Relaxed structures: R-3m RbErO2(10-14) on Fd-3m La2Hf2O7(110)

3 cells of RbErO2(10-14) on 1 of La2Hf2O7(110), with [20-2-1] along [1-10]; the film is strained by +4.5% and +0.2% in the plane and −0.9% along its normal. The learned potential PET-MAD placed the film on the substrate, for up to three pairs of terminations. DFT then relaxed up to 6 Å on each side of the interface, with the rest of the substrate held and the rest of the film rigid, and the same atoms of each slab alone.

The interface (24 Er, 20 Hf, 20 La, 118 O and 24 Rb atoms), relaxed in r2SCAN+rVV10:
206
Lattice="7.5917 0 0 0 10.7363 0 0 0 53.76" pbc="T T F"
O 1.687 8.109 7.121
O 5.905 8.106 7.126
La 3.79 9.571 7.331
Hf 7.59 9.229 7.465
O 1.476 0.012 7.682
O 6.118 0.011 7.68
O 3.797 0.723 8.959
La 1.924 6.697 9.093
La 5.668 6.697 9.091
O 3.793 8.301 9.148
O 0 2.124 9.213
O 3.796 5.185 9.202
O 0.001 5.505 9.23
Hf 1.805 1.203 9.283
Hf 5.788 1.2 9.283
O 0.002 8.545 9.277
O 2.256 2.701 10.648
O 5.335 2.703 10.644
O 1.581 10.7 10.784
O 6.01 10.699 10.786
La 7.59 4.045 10.947
Hf 3.795 4.097 10.973
Hf 0 9.323 11.174
La 3.795 9.255 11.188
O 2.236 5.364 11.47
O 5.355 5.362 11.472
O 1.579 8.074 11.46
O 6.014 8.072 11.458
O 3.796 0 12.994
La 1.898 1.342 12.994
La 5.694 1.342 12.994
O 0 2.684 12.994
O 3.796 3.165 12.994
O 0 5.849 12.994
Hf 1.898 6.71 12.994
Hf 5.694 6.71 12.994
O 3.796 7.572 12.994
O 0 10.256 12.994
O 2.238 5.368 14.552
O 5.354 5.368 14.552
O 1.558 8.052 14.552
O 6.034 8.052 14.552
La 0 4.026 14.892
Hf 3.796 4.026 14.892
Hf 0 9.394 14.892
La 3.796 9.394 14.892
O 1.558 0 15.231
O 6.034 0 15.231
O 2.238 2.684 15.231
O 5.354 2.684 15.231
O 3.796 0.481 16.79
Hf 1.898 1.342 16.79
Hf 5.694 1.342 16.79
O 0 2.203 16.79
O 3.796 4.887 16.79
O 0 5.368 16.79
La 1.898 6.71 16.79
La 5.694 6.71 16.79
O 3.796 8.052 16.79
O 0 8.533 16.79
O 1.558 0 18.348
O 6.034 0 18.348
O 2.238 2.684 18.348
O 5.354 2.684 18.348
La 0 4.026 18.687
Hf 3.796 4.026 18.687
Hf 0 9.394 18.687
La 3.796 9.394 18.687
O 2.238 5.368 19.027
O 5.354 5.368 19.027
O 1.558 8.052 19.027
O 6.034 8.052 19.027
O 3.807 0.048 20.559
La 1.925 1.426 20.569
La 5.676 1.429 20.576
O 0.003 2.732 20.639
O 3.809 3.186 20.628
O 7.59 5.864 20.552
Hf 1.885 6.665 20.569
Hf 5.703 6.661 20.575
O 3.794 7.562 20.573
O 7.571 10.304 20.593
O 2.234 5.356 22.111
O 5.363 5.357 22.14
O 1.548 8.057 22.103
O 6.038 8.064 22.078
La 3.83 9.26 22.335
Hf 7.578 9.339 22.434
La 0.003 4.03 22.689
Hf 3.793 4.116 22.678
O 1.64 10.686 22.786
O 2.234 2.716 22.932
O 5.991 10.719 22.878
O 5.358 2.729 23.006
Hf 1.836 1.193 24.27
La 1.891 6.843 24.322
O 3.844 8.253 24.326
O 7.527 8.59 24.314
Hf 5.789 1.241 24.364
O 3.749 5.158 24.423
La 5.691 6.736 24.432
O 0.031 2.154 24.46
O 0.043 5.444 24.462
O 3.799 0.909 24.729
O 1.453 0.065 25.908
O 6.07 0.121 26.096
O 1.744 8.132 26.3
Hf 0.036 9.318 26.295
La 3.809 9.541 26.306
O 5.845 8.028 26.405
Rb 1.181 4.023 26.771
O 7.401 9.441 28.284
O 7.237 2.364 28.421
O 7.22 5.738 28.405
Er 5.944 0.652 28.541
Rb 2.062 0.902 28.49
Rb 2.074 7.135 28.64
Er 5.912 7.448 28.564
O 4.317 9.501 28.608
Er 5.808 4.054 28.715
O 4.441 2.236 28.789
O 4.446 5.852 28.833
O 5.779 0.461 30.723
O 5.747 4.052 30.833
O 5.759 7.681 30.766
Rb 0.566 2.344 31.028
Er 4.27 2.263 31.042
Rb 0.578 9.42 30.957
Er 4.313 9.436 30.989
Rb 0.538 5.738 31.052
Er 4.275 5.853 31.062
O 2.865 0.488 31.283
O 2.872 4.061 31.323
O 2.873 7.645 31.298
O 4.272 2.299 33.285
O 4.272 5.877 33.285
O 4.272 9.456 33.285
Er 2.787 0.466 33.536
Rb 6.58 0.462 33.538
Er 2.787 4.045 33.536
Rb 6.58 4.041 33.538
Er 2.787 7.623 33.536
Rb 6.58 7.62 33.538
O 1.296 2.209 33.788
O 1.296 5.788 33.788
O 1.296 9.367 33.788
O 2.722 0.509 35.792
O 2.722 4.088 35.792
O 2.722 7.667 35.792
Er 1.237 2.255 36.043
Rb 5.03 2.252 36.045
Er 1.237 5.834 36.043
Rb 5.03 5.83 36.045
Er 1.237 9.413 36.043
Rb 5.03 9.409 36.045
O 7.338 0.42 36.295
O 7.338 3.998 36.295
O 7.338 7.577 36.295
O 1.173 2.299 38.299
O 1.173 5.877 38.299
O 1.173 9.456 38.299
Rb 3.481 0.462 38.552
Er 7.279 0.466 38.55
Rb 3.481 4.041 38.552
Er 7.279 4.045 38.55
Rb 3.481 7.62 38.552
Er 7.279 7.623 38.55
O 5.788 2.209 38.802
O 5.788 5.788 38.802
O 5.788 9.367 38.802
O 7.215 0.509 40.806
O 7.215 4.088 40.806
O 7.215 7.667 40.806
Rb 1.931 2.252 41.06
Er 5.729 2.255 41.057
Rb 1.931 5.83 41.06
Er 5.729 5.834 41.057
Rb 1.931 9.409 41.06
Er 5.729 9.413 41.057
O 4.239 0.42 41.31
O 4.239 3.998 41.31
O 4.239 7.577 41.31
O 5.654 2.233 43.355
O 5.654 5.812 43.355
O 5.654 9.39 43.355
Rb 0.311 0.448 43.63
Er 4.221 0.445 43.631
Rb 0.311 4.027 43.63
Er 4.221 4.024 43.631
Rb 0.311 7.605 43.63
Er 4.221 7.603 43.631
O 2.691 2.234 43.84
O 2.691 5.813 43.84
O 2.691 9.391 43.84
O 4.07 0.448 45.89
O 4.07 4.026 45.89
O 4.07 7.605 45.89
Er 2.509 2.233 45.998
Er 2.509 5.812 45.998
Er 2.509 9.391 45.998
O 1.15 0.45 46.254
O 1.15 4.028 46.254
O 1.15 7.607 46.254
Rb 6.346 2.236 46.528
Rb 6.346 5.815 46.528
Rb 6.346 9.394 46.528

The strained slab of R-3m RbErO2(10-14) alone (24 Er, 48 O and 24 Rb atoms), relaxed in r2SCAN+rVV10:
96
Lattice="7.5917 0 0 0 10.7363 0 0 0 32" pbc="T T F"
Rb 2.119 0.483 6.907
Rb 2.12 4.062 6.906
Rb 2.119 7.641 6.906
O 7.247 2.274 7.142
O 7.247 5.852 7.141
O 7.247 9.431 7.142
Er 5.92 0.484 7.396
Er 5.92 4.063 7.396
Er 5.92 7.642 7.396
O 4.389 2.274 7.487
O 4.388 5.853 7.487
O 4.389 9.432 7.487
O 5.743 0.485 9.507
O 5.743 4.064 9.507
O 5.743 7.642 9.507
Rb 0.555 2.269 9.726
Er 4.242 2.273 9.719
Rb 0.556 5.848 9.725
Er 4.242 5.852 9.719
Rb 0.554 9.426 9.726
Er 4.242 9.431 9.719
O 2.826 0.483 9.971
O 2.826 4.062 9.971
O 2.826 7.641 9.971
O 4.229 2.299 11.983
O 4.229 5.878 11.983
O 4.229 9.456 11.983
Er 2.744 0.466 12.234
Rb 6.537 0.463 12.236
Er 2.744 4.045 12.234
Rb 6.537 4.041 12.236
Er 2.744 7.624 12.234
Rb 6.537 7.62 12.236
O 1.253 2.209 12.486
O 1.253 5.788 12.486
O 1.253 9.367 12.486
O 2.68 0.509 14.491
O 2.68 4.088 14.491
O 2.68 7.667 14.491
Er 1.194 2.256 14.742
Rb 4.988 2.252 14.744
Er 1.194 5.834 14.742
Rb 4.988 5.831 14.744
Er 1.194 9.413 14.742
Rb 4.988 9.41 14.744
O 7.295 0.42 14.994
O 7.295 3.999 14.994
O 7.295 7.577 14.994
O 1.13 2.299 16.998
O 1.13 5.878 16.998
O 1.13 9.456 16.998
Er 7.236 0.466 17.249
Er 7.236 4.045 17.249
Er 7.236 7.624 17.249
Rb 3.438 0.463 17.251
Rb 3.438 4.041 17.251
Rb 3.438 7.62 17.251
O 5.746 2.209 17.501
O 5.746 5.788 17.501
O 5.746 9.367 17.501
O 7.172 0.509 19.505
O 7.172 4.088 19.505
O 7.172 7.667 19.505
Rb 1.888 2.252 19.758
Er 5.686 2.256 19.756
Rb 1.888 5.831 19.758
Er 5.686 5.834 19.756
Rb 1.888 9.41 19.758
Er 5.686 9.413 19.756
O 4.196 0.42 20.008
O 4.196 3.999 20.008
O 4.196 7.577 20.008
O 5.611 2.233 22.053
O 5.611 5.812 22.053
O 5.611 9.391 22.053
Rb 0.268 0.448 22.329
Er 4.178 0.446 22.33
Rb 0.268 4.027 22.329
Er 4.178 4.024 22.33
Rb 0.268 7.606 22.329
Er 4.178 7.603 22.33
O 2.648 2.234 22.539
O 2.648 5.813 22.539
O 2.648 9.392 22.539
O 4.027 0.448 24.588
O 4.027 4.027 24.588
O 4.027 7.605 24.588
Er 2.466 2.233 24.697
Er 2.466 5.812 24.697
Er 2.466 9.391 24.697
O 1.107 0.45 24.953
O 1.107 4.029 24.953
O 1.107 7.607 24.953
Rb 6.303 2.236 25.227
Rb 6.303 5.815 25.227
Rb 6.303 9.394 25.227
